Relaxed structures from a DFT study of Al on La's site in La2O3 (P-3m1)

They can include metastable forms, forms that only their symmetry keeps from distorting, and reference structures, such as a clean host or a free molecule. Many lattices were held, and may come from another functional. Learned potentials proposed many of the starting structures, and made any amorphous part.

A supercell with the defect (1 Al, 27 La and 42 O atoms), relaxed in r2SCAN:
70
Lattice="9.8381 -3.408 0 1.9676 -10.224 -6.127 -1.9676 10.224 -6.127" pbc="T T T"
O 0.031 -0.05 -12.175
La 7.912 -4.548 -10.759
La 5.878 -1.139 -10.794
La 1.951 -1.149 -10.719
La 0.009 2.235 -10.741
O 7.84 -2.293 -10.075
O 5.905 1.13 -10.144
O 9.796 -5.793 -10.031
O 3.942 -2.327 -10.03
O 2.022 1.131 -10.029
O 6.325 -8.177 -8.264
O 3.928 -4.623 -8.258
O 7.881 -4.547 -8.327
O 5.876 -1.131 -8.296
O 0.002 2.273 -8.291
O 3.952 2.313 -8.275
O 7.87 2.277 -8.333
O 9.416 -8.221 -8.232
O 1.897 -1.186 -8.223
La 3.907 -2.323 -7.661
La 7.864 -2.27 -7.673
La 1.975 1.113 -7.666
La 5.905 1.144 -7.707
La 0.025 4.568 -7.688
La 3.944 4.614 -7.67
La 5.966 -5.754 -7.641
La 9.74 -5.818 -7.635
La 1.876 -5.73 -7.633
O 4.101 -6.934 -6.198
O 1.845 -3.525 -6.221
O 3.904 0.023 -6.168
O 7.883 0.012 -6.167
O 5.924 3.468 -6.166
O 3.92 6.993 -6.217
O 5.912 -3.397 -6.137
O 1.953 3.466 -6.1
O -0.033 6.812 -6.124
O 5.624 -10.436 -6.023
O 10.138 -10.397 -6.036
O 7.839 -6.484 -6.007
O 9.817 -3.332 -6.02
La 5.892 -1.132 -4.768
La 3.922 2.313 -4.773
La 7.889 2.279 -4.767
La 9.841 -7.965 -4.677
La 5.921 -7.935 -4.658
La 1.947 -1.083 -4.656
La 3.956 -4.52 -4.618
La 7.879 -4.507 -4.615
La -0.002 2.27 -4.622
La 1.937 5.658 -4.587
O 5.894 1.157 -4.177
O 2.015 -5.659 -3.974
O 9.872 -5.681 -3.972
O 3.964 -2.231 -4.011
O 2.045 1.198 -3.962
O 3.936 4.518 -3.973
O 5.87 -5.657 -3.925
O 7.795 -2.154 -3.92
O -0.064 4.582 -3.917
Al 5.895 1.143 -2.367
O 3.942 -4.458 -2.178
O 7.88 -4.458 -2.154
O 1.97 -1.105 -2.246
O 0.061 2.232 -2.189
O 5.875 -0.639 -2.143
La 9.841 -5.642 -1.56
La 3.964 -2.143 -1.528
La 7.838 -2.128 -1.517
La 2.099 1.127 -1.514

A supercell with the defect (1 Al, 27 La and 42 O atoms), relaxed in HSE06:
70
Lattice="9.8381 -3.408 0 1.9676 -10.224 -6.127 -1.9676 10.224 -6.127" pbc="T T T"
O 0.022 -0.072 -12.133
La 5.861 -1.153 -10.777
La 7.927 -4.549 -10.741
La 1.944 -1.15 -10.715
La 0 2.223 -10.73
O 5.906 1.127 -10.152
O 7.833 -2.286 -10.067
O 9.796 -5.8 -10.022
O 3.934 -2.339 -10.025
O 2.027 1.128 -10.026
O 6.324 -8.172 -8.29
O 9.411 -8.222 -8.252
O 3.922 -4.628 -8.255
O 7.889 -4.537 -8.325
O 5.863 -1.132 -8.3
O 0.001 2.267 -8.29
O 3.953 2.321 -8.272
O 7.87 2.272 -8.338
O 1.893 -1.187 -8.222
La 3.898 -2.328 -7.669
La 7.857 -2.261 -7.679
La 1.979 1.108 -7.674
La 5.905 1.141 -7.719
La 0.025 4.562 -7.691
La 3.95 4.623 -7.675
La 5.971 -5.75 -7.645
La 9.735 -5.828 -7.641
La 1.863 -5.738 -7.64
O 4.155 -6.961 -6.204
O 1.811 -3.554 -6.236
O 3.889 0.03 -6.174
O 7.868 0.011 -6.186
O 5.93 3.485 -6.17
O 3.921 7.045 -6.247
O 10.18 -10.41 -6.056
O 5.903 -3.382 -6.133
O 1.953 3.473 -6.089
O -0.059 6.792 -6.119
O 5.611 -10.474 -6.037
O 7.825 -6.453 -6.018
O -0.011 0.093 -5.988
La 5.886 -1.132 -4.765
La 3.919 2.323 -4.772
La 7.889 2.279 -4.767
La 9.854 -7.964 -4.656
La 5.917 -7.92 -4.635
La 3.96 -4.514 -4.594
La 7.884 -4.502 -4.611
La 1.94 -1.067 -4.639
La 0 2.26 -4.609
La 1.923 5.643 -4.566
O 5.889 1.161 -4.201
O 2.023 -5.665 -3.968
O 9.87 -5.684 -3.971
O 3.953 -2.232 -4.016
O 2.053 1.203 -3.956
O 3.935 4.529 -3.976
O 5.871 -5.647 -3.914
O 7.789 -2.149 -3.923
O -0.071 4.575 -3.914
Al 5.891 1.145 -2.392
O 3.942 -4.46 -2.174
O 7.884 -4.456 -2.159
O 1.96 -1.102 -2.247
O 5.868 -0.637 -2.173
O 0.069 2.219 -2.192
La 9.835 -5.645 -1.566
La 3.962 -2.136 -1.533
La 7.831 -2.121 -1.528
La 2.113 1.13 -1.522

A supercell with the defect (1 Al, 27 La and 42 O atoms), relaxed in PBEsol:
70
Lattice="9.8381 -3.408 0 1.9676 -10.224 -6.127 -1.9676 10.224 -6.127" pbc="T T T"
O 0.023 -0.074 -12.11
La 5.857 -1.156 -10.773
La 7.933 -4.548 -10.742
La 1.942 -1.15 -10.717
La 0.002 2.216 -10.732
O 7.83 -2.282 -10.063
O 5.907 1.127 -10.145
O 9.797 -5.801 -10.019
O 3.933 -2.338 -10.02
O 2.031 1.13 -10.021
O 6.312 -8.163 -8.302
O 9.423 -8.218 -8.262
O 3.919 -4.629 -8.26
O 7.891 -4.536 -8.326
O 5.86 -1.135 -8.3
O 0.004 2.261 -8.291
O 3.955 2.325 -8.271
O 7.874 2.273 -8.34
O 1.891 -1.188 -8.224
La 3.893 -2.331 -7.666
La 7.856 -2.259 -7.677
La 1.985 1.106 -7.672
La 5.908 1.14 -7.715
La 0.025 4.556 -7.688
La 3.954 4.629 -7.671
La 9.736 -5.833 -7.64
La 1.861 -5.738 -7.64
La 5.97 -5.748 -7.645
O 3.919 7.057 -6.256
O 4.166 -6.964 -6.2
O 1.806 -3.561 -6.239
O 3.884 0.026 -6.176
O 7.87 0.011 -6.198
O 5.936 3.494 -6.174
O 10.182 -10.414 -6.063
O 5.9 -3.386 -6.13
O 1.954 3.474 -6.082
O -0.06 6.793 -6.116
O 5.607 -10.477 -6.041
O 7.821 -6.446 -6.024
O -0.008 0.09 -5.973
La 5.881 -1.136 -4.772
La 3.916 2.328 -4.778
La 7.892 2.28 -4.774
La 9.859 -7.965 -4.652
La 5.916 -7.913 -4.631
La 3.961 -4.515 -4.594
La 7.887 -4.499 -4.613
La 1.937 -1.064 -4.64
La 0.002 2.257 -4.611
La 1.921 5.641 -4.567
O 5.888 1.161 -4.22
O 2.021 -5.669 -3.964
O 9.869 -5.688 -3.968
O 3.949 -2.234 -4.013
O 2.054 1.203 -3.954
O 3.937 4.532 -3.976
O 5.875 -5.644 -3.906
O 7.79 -2.148 -3.926
O -0.071 4.57 -3.915
Al 5.889 1.145 -2.4
O 3.941 -4.463 -2.178
O 7.887 -4.45 -2.16
O 1.956 -1.098 -2.248
O 5.865 -0.65 -2.187
O 0.068 2.218 -2.192
La 9.834 -5.646 -1.565
La 3.96 -2.139 -1.533
La 7.823 -2.115 -1.53
La 2.117 1.134 -1.522

A supercell with the defect (1 Al, 27 La and 42 O atoms), relaxed in RPBE:
70
Lattice="9.8381 -3.408 0 1.9676 -10.224 -6.127 -1.9676 10.224 -6.127" pbc="T T T"
O 0.027 -0.059 -12.168
La 7.916 -4.55 -10.759
La 5.876 -1.14 -10.803
La 1.95 -1.148 -10.723
La 0.005 2.233 -10.744
O 5.905 1.129 -10.16
O 7.837 -2.295 -10.078
O 9.8 -5.797 -10.028
O 3.941 -2.331 -10.037
O 2.021 1.134 -10.036
O 3.931 -4.623 -8.256
O 7.886 -4.544 -8.32
O 5.874 -1.128 -8.302
O 0.001 2.273 -8.292
O 3.953 2.316 -8.281
O 7.869 2.276 -8.341
O 6.318 -8.17 -8.238
O 9.428 -8.217 -8.203
O 1.898 -1.182 -8.224
La 3.907 -2.323 -7.665
La 7.861 -2.267 -7.675
La 1.977 1.116 -7.671
La 5.904 1.145 -7.714
La 0.023 4.568 -7.691
La 3.944 4.617 -7.674
La 5.966 -5.752 -7.639
La 9.745 -5.817 -7.633
La 1.883 -5.733 -7.629
O 4.099 -6.932 -6.204
O 1.853 -3.523 -6.223
O 3.904 0.029 -6.167
O 7.881 0.015 -6.17
O 5.926 3.47 -6.167
O 3.918 6.986 -6.222
O 5.911 -3.387 -6.14
O 1.956 3.467 -6.101
O -0.038 6.805 -6.127
O 5.631 -10.437 -6.023
O 10.132 -10.4 -6.038
O 7.841 -6.491 -6.005
O -0.015 0.083 -6.013
La 5.892 -1.132 -4.767
La 3.923 2.315 -4.773
La 7.893 2.277 -4.767
La 9.839 -7.965 -4.687
La 5.922 -7.932 -4.667
La 1.949 -1.079 -4.655
La 3.954 -4.517 -4.621
La 7.882 -4.507 -4.619
La 0 2.267 -4.623
La 1.939 5.654 -4.589
O 5.895 1.159 -4.171
O 2.016 -5.66 -3.982
O 9.876 -5.681 -3.979
O 3.964 -2.228 -4.01
O 2.05 1.202 -3.957
O 3.938 4.518 -3.971
O 5.868 -5.654 -3.933
O 7.794 -2.154 -3.922
O -0.064 4.58 -3.914
Al 5.897 1.142 -2.343
O 3.94 -4.459 -2.178
O 7.882 -4.46 -2.158
O 1.968 -1.106 -2.242
O 0.062 2.226 -2.184
O 5.875 -0.652 -2.122
La 9.84 -5.644 -1.563
La 3.963 -2.147 -1.526
La 7.837 -2.131 -1.516
La 2.1 1.129 -1.511
